Relaxed surfaces of TeHfF8Cs6 (Fm-3m)

Miller indices refer to the conventional cell with roughly a = 11.9 Å. A slab's termination, or an adsorbate's site, needn't be the most stable one. Unless it was free, the lattice is the bulk crystal's, which may come from another functional.

A (110) slab (18 Cs, 24 F, 3 Hf and 3 Te atoms), relaxed in r2SCAN+rVV10 with the first 20 atoms held:
48
Lattice="8.4046 0 0 0 11.8858 0 0 0 28.9868" pbc="T T F"
Cs 2.101 2.971 12.392
Cs 6.303 2.971 12.392
Cs 2.101 8.914 12.392
Cs 6.303 8.914 12.392
F 1.41 5.943 13.083
F 6.995 5.943 13.083
Te 0 0 14.493
Cs 4.202 0 14.493
F 4.202 2.971 14.493
F 0 3.949 14.493
Hf 0 5.943 14.493
Cs 4.202 5.943 14.493
F 0 7.937 14.493
F 4.202 8.914 14.493
F 1.41 5.943 15.903
F 6.995 5.943 15.903
Cs 2.101 2.971 16.595
Cs 6.303 2.971 16.595
Cs 2.101 8.914 16.595
Cs 6.303 8.914 16.595
Cs 2.586 3.289 8.452
Cs 5.819 8.597 8.452
F 2.759 0.264 8.84
F 5.645 11.622 8.84
Hf 4.202 0 10.193
F 0.344 3.024 10.203
F 8.061 8.862 10.203
F 4.349 1.987 10.312
Cs 0 5.943 10.327
F 4.056 9.899 10.312
Cs 0 0 10.421
Te 4.202 5.943 10.433
F 2.812 0.042 11.642
F 5.593 11.844 11.642
F 5.593 0.042 17.345
F 2.812 11.844 17.345
Cs 0 0 18.566
Te 4.202 5.943 18.553
F 4.056 1.987 18.675
Cs 0 5.943 18.66
F 4.349 9.899 18.675
Hf 4.202 0 18.794
F 8.061 3.024 18.784
F 0.344 8.862 18.784
F 5.645 0.264 20.147
F 2.759 11.622 20.147
Cs 5.819 3.289 20.535
Cs 2.586 8.597 20.535

A (111) slab (24 Cs, 32 F, 4 Hf and 4 Te atoms), relaxed in r2SCAN+rVV10 with the first 24 atoms held:
64
Lattice="8.4046 0 0 0 14.5571 0 0 0 30.1046" pbc="T T F"
Te 0 0 13.337
Cs 4.202 0 13.337
Cs 2.101 3.639 13.337
Cs 6.303 3.639 13.337
Cs 0 7.279 13.337
Te 4.202 7.279 13.337
Cs 2.101 10.918 13.337
Cs 6.303 10.918 13.337
F 0 4.852 15.052
F 4.202 12.131 15.052
F 2.792 1.612 15.617
F 5.612 1.612 15.617
F 4.202 4.054 15.617
F 1.41 8.891 15.617
F 6.995 8.891 15.617
F 0 11.333 15.617
Cs 0 2.426 16.768
Hf 4.202 2.426 16.768
Cs 2.101 6.065 16.768
Cs 6.303 6.065 16.768
Hf 0 9.705 16.768
Cs 4.202 9.705 16.768
Cs 2.101 13.344 16.768
Cs 6.303 13.344 16.768
F 4.202 7.312 8.711
F 0 6.487 8.8
F 2.671 11.428 8.806
F 5.734 11.428 8.806
F 1.469 3.849 8.865
F 6.936 3.849 8.865
F 4.202 13.97 8.894
Hf 0 4.798 9.816
Hf 4.202 12.189 9.804
Cs 4.202 4.939 9.927
Cs 2.139 8.449 9.947
Cs 6.266 8.449 9.947
Cs 2.051 1.202 10.139
Cs 6.354 1.202 10.139
Cs 0 12.159 10.145
F 4.202 10.59 11.012
F 0 3.211 11.101
F 1.376 5.585 11.06
F 7.029 5.585 11.06
F 2.826 12.979 11.072
F 5.578 12.979 11.072
F 4.202 2.332 11.597
F 0 9.809 11.659
F 4.202 0.822 17.945
F 0 8.075 17.923
F 1.412 10.52 17.916
F 6.992 10.52 17.916
F 2.816 3.23 17.956
F 5.588 3.23 17.956
F 4.202 7.17 18.546
F 0 0.078 18.582
Te 4.202 12.309 19.982
Te 0 4.598 20.062
Cs 2.09 1.159 20.159
Cs 6.315 1.159 20.159
Cs 4.202 4.891 20.156
Cs 2.147 8.568 20.301
Cs 6.258 8.568 20.301
Cs 0 12.135 20.335
F 0 9.688 21.345

A (210) slab (24 Cs, 32 F, 4 Hf and 4 Te atoms), relaxed in r2SCAN+rVV10 with the first 30 atoms held:
64
Lattice="11.8858 0 0 -5.9429 13.2888 0 0 0 28.7946" pbc="T T F"
Cs 0 1.329 12.177
F 2.971 1.329 12.177
Cs 5.943 1.329 12.177
F 8.914 1.329 12.177
Cs -2.971 7.973 12.177
Cs 2.971 7.973 12.177
F 0 4.424 12.631
F 5.943 8.847 12.614
Cs 2.971 3.987 13.506
Cs 8.914 3.987 13.506
F -3.949 10.631 13.506
Te 0 10.631 13.506
F 3.949 10.631 13.506
Hf 5.943 10.631 13.506
F 5.943 3.55 14.38
F 5.943 12.415 14.397
Cs 2.971 0 14.834
Cs 8.914 0 14.834
F -2.971 6.644 14.834
Cs 0 6.644 14.834
F 2.971 6.644 14.834
Cs 5.943 6.644 14.834
F 5.943 0.874 15.271
F 5.943 9.739 15.289
Te 0 2.658 16.163
F 3.949 2.658 16.163
Hf 5.943 2.658 16.163
F 7.937 2.658 16.163
Cs -2.971 9.302 16.163
Cs 2.971 9.302 16.163
Te 0.02 0.038 8.635
Cs 8.532 6.564 8.568
F -0.284 6.38 9.148
Cs 5.679 9.602 9.191
Cs 9.201 2.515 9.448
Cs 2.796 2.785 9.407
F -3.056 9.141 9.602
Cs 0.047 9.309 9.744
F 2.864 9.484 9.805
F -0.006 3.597 9.941
Cs -3.126 11.892 10.744
Te 6.021 4.965 10.817
Hf -0.019 5.36 10.846
F -2.025 5.26 10.929
F 1.961 5.352 10.851
Cs 3.025 12.001 10.922
F 5.935 11.486 11.722
F -0.03 7.116 11.807
F 5.908 4.496 16.984
F -0.03 8.854 16.964
F 2.99 11.836 17.206
Cs 2.64 5.2 17.422
Cs 0.101 11.844 17.425
F -3.205 12.108 17.392
Cs 5.688 12.401 17.481
Cs 9.309 4.908 17.635
F -0.001 6.221 17.742
F 5.761 1.724 17.923
F -2.036 7.811 18.548
Cs 2.852 1.297 18.572
F 1.958 7.877 18.591
Hf -0.046 7.956 18.82
F -0.094 9.788 19.544
F -0.043 6.96 20.486

A (100) slab (12 Cs, 16 F, 2 Hf and 2 Te atoms), relaxed in r2SCAN+rVV10 with the first 8 atoms held:
32
Lattice="8.4046 0 0 0 8.4046 0 0 0 28.2658" pbc="T T F"
F 4.202 4.202 13.156
F 4.202 0 14.133
Cs 2.101 2.101 14.133
Cs 6.303 2.101 14.133
F 0 4.202 14.133
Cs 2.101 6.303 14.133
Cs 6.303 6.303 14.133
F 0 0 15.11
F 0 4.202 8.354
Cs 6.797 2.104 8.49
Cs 1.608 6.3 8.49
F 4.202 4.202 9.143
F 5.614 2.777 11.135
Hf 4.202 4.202 11.126
F 2.79 5.627 11.135
Te 0 0 11.204
Cs 4.202 0 11.242
Cs 0 4.202 11.233
F 2.813 2.788 11.272
F 5.592 5.616 11.272
Cs 4.202 0 17.032
F 7.015 1.414 16.994
Cs 0 4.202 17.024
F 1.389 6.99 16.994
Hf 0 0 17.139
F 1.412 1.425 17.131
Te 4.202 4.202 17.062
F 6.992 6.979 17.131
F 0 0 19.123
Cs 2.595 2.098 19.776
Cs 5.81 6.307 19.776
F 4.202 0 19.911

A (110) slab (30 Cs, 40 F, 5 Hf and 5 Te atoms), relaxed in r2SCAN+rVV10 with the first 24 atoms held:
80
Lattice="8.4046 0 0 0 11.8858 0 0 0 37.3914" pbc="T T F"
F 1.41 5.943 15.903
F 6.995 5.943 15.903
Cs 2.101 2.971 16.595
Cs 6.303 2.971 16.595
Cs 2.101 8.914 16.595
Cs 6.303 8.914 16.595
F 2.792 0 17.286
F 5.612 0 17.286
Cs 0 0 18.696
Hf 4.202 0 18.696
F 4.202 1.994 18.696
F 0 2.971 18.696
Cs 0 5.943 18.696
Te 4.202 5.943 18.696
F 0 8.914 18.696
F 4.202 9.892 18.696
F 2.792 0 20.106
F 5.612 0 20.106
Cs 2.101 2.971 20.797
Cs 6.303 2.971 20.797
Cs 2.101 8.914 20.797
Cs 6.303 8.914 20.797
F 1.41 5.943 21.488
F 6.995 5.943 21.488
Cs 2.538 3.31 8.497
Cs 5.867 8.576 8.497
F 2.75 0.263 8.808
F 5.655 11.622 8.808
Hf 4.202 0 10.147
F 4.348 1.986 10.269
F 0.355 3.02 10.307
F 8.05 8.865 10.307
F 4.057 9.9 10.269
Cs 0 0 10.431
Cs 0 5.943 10.363
Te 4.202 5.943 10.446
F 2.819 0.035 11.607
F 5.586 11.851 11.607
Cs 6.345 2.982 12.252
Cs 2.059 8.904 12.252
Cs 2.147 2.893 12.524
Cs 6.257 8.993 12.524
F 1.403 5.935 13.077
F 7.001 5.951 13.077
Cs 4.202 0 14.441
Te 0 0 14.476
F 4.274 2.967 14.51
F 8.402 3.949 14.497
Hf 0 5.943 14.495
Cs 4.202 5.943 14.516
F 0.002 7.937 14.497
F 4.131 8.919 14.51
Te 0 0 22.916
F 4.131 2.967 22.882
F 0.002 3.949 22.895
Hf 0 5.943 22.897
Cs 4.202 5.943 22.876
F 8.402 7.937 22.895
F 4.274 8.919 22.882
Cs 4.202 0 22.951
F 7.001 5.935 24.315
F 1.403 5.951 24.315
Cs 6.257 2.893 24.868
Cs 2.147 8.993 24.868
Cs 2.059 2.982 25.139
Cs 6.345 8.904 25.139
F 5.586 0.035 25.785
F 2.819 11.851 25.785
Te 4.202 5.943 26.946
Cs 0 0 26.96
Cs 0 5.943 27.028
F 4.057 1.986 27.123
F 8.05 3.02 27.085
F 0.355 8.865 27.085
F 4.348 9.9 27.123
Hf 4.202 0 27.245
F 5.655 0.263 28.584
F 2.75 11.622 28.584
Cs 5.867 3.31 28.895
Cs 2.538 8.576 28.895
